Relaxed surfaces of Nd2Fe4Co13 (R3m)

Miller indices refer to the conventional cell with roughly a = 8.4 Å, c = 12.3 Å. A slab's termination, or an adsorbate's site, needn't be the most stable one. Unless it was free, the lattice is the bulk crystal's, which may come from another functional.

A (10-11) slab (26 Co, 8 Fe and 4 Nd atoms, net moment 65.7 μB), relaxed in r2SCAN with the first 13 atoms held:
38
Lattice="6.36 0 0 -0.8079 6.3085 0 0 0 27.03" pbc="T T F"
Co 1.125 3.022 11.694
Co 2.697 4.809 11.694
Co 2.417 0.691 12.034
Nd 5.573 0.693 12.035
Co 5.174 3.823 12.034
Fe 0.691 4.99 13.002
Co -0.124 2.936 14.039
Nd 3.037 2.924 14.028
Co 2.624 6.059 14.039
Co 1.125 0.615 14.389
Co 5.085 5.115 14.389
Co 5.174 1.044 15.146
Fe 1.038 4.684 15.6
Nd 3.822 2.234 7.692
Co 0.663 2.289 7.945
Co 3.365 5.36 7.945
Co -0.41 4.432 8.161
Co 1.104 6.152 8.161
Co 5.98 0.334 8.835
Fe 1.866 3.955 9.31
Co 3.535 0.177 9.907
Fe 1.497 1.416 9.928
Co 5.825 2.78 9.907
Fe 4.337 4.643 9.928
Co 0.359 5.282 10.51
Co 3.415 2.592 10.854
Co 2.764 0.873 16.176
Fe 0.69 2.135 16.169
Co 5.037 3.456 16.176
Fe 3.522 5.353 16.169
Co -0.476 6.016 16.767
Co 2.631 3.282 17.194
Co 0.346 3.72 17.888
Co 1.907 5.492 17.888
Co 1.582 1.412 18.204
Co 4.353 4.56 18.204
Nd 4.751 1.416 18.471
Fe -0.092 5.678 19.143

A (10-11) slab (26 Co, 8 Fe and 4 Nd atoms, net moment 66.1 μB), relaxed in r2SCAN with the first 13 atoms held:
38
Lattice="6.36 0 0 -0.8079 6.3085 0 0 0 27.0902" pbc="T T F"
Co -0.452 5.995 11.529
Co 2.624 3.288 11.9
Co 0.317 3.733 12.72
Co 1.89 5.52 12.72
Co 1.609 1.402 13.061
Nd 4.765 1.404 13.062
Co 4.366 4.534 13.061
Fe -0.117 5.701 14.028
Co 2.624 0.461 15.065
Nd 2.23 3.635 15.055
Co 5.428 3.647 15.065
Co 0.317 1.326 15.415
Co 4.277 5.826 15.415
Fe 0.685 4.994 7.808
Nd 3.067 2.898 8.653
Co -0.071 2.991 8.912
Co 2.576 5.999 8.912
Co 1.112 0.595 9.182
Co 5.103 5.13 9.182
Co 5.191 1.029 9.819
Fe 1.071 4.655 10.392
Co 2.731 0.869 10.911
Co 5.037 3.489 10.911
Fe 0.695 2.121 10.974
Fe 3.537 5.349 10.974
Co 4.374 1.748 16.221
Fe 0.217 5.406 16.655
Co 1.949 1.551 17.195
Fe -0.101 2.861 17.197
Co 4.261 4.178 17.195
Fe 2.701 6.045 17.197
Co 5.87 0.431 17.887
Co 1.833 3.984 18.213
Co -0.469 4.474 18.911
Co 1.055 6.206 18.911
Co 0.79 2.064 19.161
Co 3.605 5.262 19.161
Nd 3.983 2.092 19.438

A (01-12) slab (39 Co, 12 Fe and 6 Nd atoms, net moment 98.6 μB), relaxed in r2SCAN with the first 19 atoms held:
57
Lattice="6.36 0 0 0 8.4037 0 0 0 28.7815" pbc="T T F"
Co 2.417 4.202 12.465
Nd 5.573 4.202 12.467
Co 5.893 1.19 12.628
Co 5.893 7.214 12.628
Fe 1.846 0 13.113
Co 3.432 2.08 13.099
Co 3.432 6.324 13.099
Fe 4.328 0 14.009
Co 1.125 2.395 13.977
Co 1.125 6.008 13.977
Co 5.174 2.116 14.802
Co 5.174 6.288 14.802
Co 0.356 0 14.871
Co 2.697 1.205 15.31
Co 2.697 7.199 15.31
Nd 3.037 4.202 15.459
Co 6.236 4.202 15.475
Fe 0.691 2.06 16.316
Fe 0.691 6.343 16.316
Nd 6.306 0 7.666
Co 0.247 3.002 8.036
Co 0.247 5.402 8.036
Co 2.953 0 8.116
Fe 2.717 4.202 8.392
Co 4.21 2.144 8.506
Co 4.21 6.26 8.506
Co 1.946 1.873 9.147
Co 1.946 6.531 9.147
Fe 5.122 4.202 9.357
Co 6.011 2.036 10.088
Co 1.206 4.202 10.147
Co 6.011 6.367 10.088
Co 3.485 3.007 10.634
Co 3.485 5.396 10.634
Co 0.681 0 10.679
Nd 3.838 0 10.774
Fe 1.492 2.133 11.6
Fe 1.492 6.27 11.6
Nd 4.751 0 17.132
Co 1.589 0 17.239
Co 5.077 3.008 17.295
Co 5.077 5.396 17.295
Co 2.618 2.094 17.824
Fe 1.004 4.202 17.829
Co 2.618 6.31 17.824
Co 0.33 1.851 18.707
Fe 3.538 4.202 18.694
Co 0.33 6.552 18.707
Co 4.349 2.117 19.453
Co 4.349 6.287 19.453
Co 5.868 4.202 19.608
Co 5.743 0 19.883
Co 1.903 3.025 19.929
Co 1.903 5.379 19.929
Nd 2.416 0 20.281
Fe 6.161 2.211 20.942
Fe 6.161 6.193 20.942

A (11-20) slab (39 Co, 12 Fe and 6 Nd atoms, net moment 99.3 μB), relaxed in r2SCAN with the first 19 atoms held:
57
Lattice="6.36 0 0 1.6158 9.4109 0 0 0 26.9354" pbc="T T F"
Fe 3.706 0.621 11.962
Fe 1.224 1.517 11.962
Co 5.196 2.379 11.962
Co 3.943 4.679 11.962
Nd 7.147 4.681 11.962
Nd 3.323 7.673 11.962
Co 6.484 7.688 11.962
Co 6.02 0.136 13.152
Co 2.855 2.818 13.167
Co 5.235 6.19 13.768
Co 2.12 0.607 14.042
Fe 4.861 3.824 14.022
Co 7.546 7.015 14.048
Co 6.739 2.31 14.078
Co 2.928 5.312 14.084
Fe 5.669 8.529 14.103
Co 4.427 1.485 14.357
Co 6.827 4.841 14.974
Co 3.663 7.523 14.959
Nd 2.53 3.01 7.72
Fe 2.016 6.199 7.743
Nd 7.95 9.385 7.688
Co 5.649 3.049 7.989
Fe 4.496 5.373 7.997
Co 6.041 7.161 8.024
Co 4.811 9.33 7.967
Co 6.787 4.903 8.869
Co 3.655 7.497 8.857
Co 4.436 1.486 9.436
Co 0.447 2.336 9.846
Co 2.89 5.288 9.827
Co 1.244 7.06 9.838
Co 2.067 0.604 9.859
Fe 5.638 8.537 9.927
Fe 4.858 3.824 9.975
Co 5.248 6.196 10.268
Co 6.012 0.163 10.739
Co 2.864 2.785 10.743
Nd 2.55 2.957 16.132
Co 5.688 3.019 16.142
Co 4.773 9.362 16.148
Nd 7.945 9.405 16.137
Fe 4.531 5.328 16.162
Fe 2.024 6.219 16.173
Co 6.012 7.099 16.167
Co 6.903 4.744 17.517
Co 3.596 7.61 17.514
Co 4.446 1.464 18.035
Co 2.212 0.689 18.18
Co 6.681 2.249 18.179
Co 2.921 5.316 18.222
Fe 4.77 3.77 18.346
Co 5.249 6.166 18.311
Co 1.254 7.023 18.277
Fe 5.76 8.544 18.276
Co 2.441 3.036 18.905
Co 1.701 9.317 18.91

A (11-23) slab (52 Co, 16 Fe and 8 Nd atoms, net moment 131.8 μB), relaxed in r2SCAN with the first 27 atoms held:
76
Lattice="6.36 0 0 -0.8079 13.4552 0 0 0 27.6872" pbc="T T F"
Co -0.124 6.625 12.313
Nd 3.037 6.62 12.298
Co 2.624 13.364 12.284
Fe 4.328 2.176 12.409
Co 5.174 4.435 12.412
Fe 0.691 8.926 12.352
Co 1.609 11.155 12.433
Nd 4.765 11.156 12.434
Co 0.356 2.477 13.217
Co 2.697 3.76 13.207
Co 0.317 13.376 13.217
Co 5.085 8.39 13.638
Co 2.624 9.389 13.768
Co 5.174 0.471 13.892
Fe 0.691 4.913 13.85
Co 2.697 1.502 14.049
Co 5.085 6.16 14.47
Fe 1.038 7.445 14.509
Co 0.317 9.991 14.481
Co 2.624 5.491 15.223
Nd 2.23 12.202 15.237
Fe 0.691 1.052 15.291
Fe 3.52 7.758 15.348
Co 5.428 12.207 15.252
Co 1.609 3.282 15.372
Nd 4.765 3.282 15.373
Co 4.366 10.017 15.351
Co -0.372 10.733 7.891
Co 3.421 11.645 8.078
Co 1.138 12.248 8.645
Co 5.753 8.459 8.729
Fe 1.898 9.747 8.653
Nd 3.908 1.186 9.278
Fe 1.519 3.313 9.422
Nd 5.36 5.451 9.421
Co 3.378 7.844 9.434
Co 5.199 12.363 9.444
Co 0.714 1.039 9.48
Fe 4.357 10.073 9.518
Co 2.11 5.665 9.818
Co 1.096 7.785 10.154
Co 0.391 10.354 10.289
Co 2.74 11.73 10.319
Co 5.94 2.798 10.726
Co 3.419 3.784 10.81
Fe 0.69 12.792 10.93
Co 5.193 8.293 10.99
Co 2.659 9.408 11.083
Co 5.85 0.557 11.53
Co 1.078 4.434 11.525
Fe 1.886 1.867 11.574
Co 0.36 5.508 16.16
Co -0.466 8.058 16.175
Co 1.955 9.392 16.168
Co 5.071 0.504 16.524
Co 2.605 1.562 16.699
Fe -0.12 10.471 16.776
Co 4.346 6.061 16.861
Co 1.872 7.122 16.955
Co 0.309 2.101 17.431
Co 4.216 11.647 17.357
Fe 0.17 13.007 17.445
Co 5.632 4.289 17.91
Fe -0.077 6.654 18.201
Co 1.831 11.022 18.191
Fe 2.695 13.338 18.21
Co 4.323 2.109 18.26
Nd 2.417 4.436 18.283
Co 0.823 8.91 18.271
Nd 3.942 8.715 18.43
Co 1.876 1.434 18.983
Co -0.456 11.119 19.016
Co 5.842 0.214 19.066
Fe 6.17 2.628 19.619
Co 3.647 11.749 19.611
Co 1.122 12.647 19.752
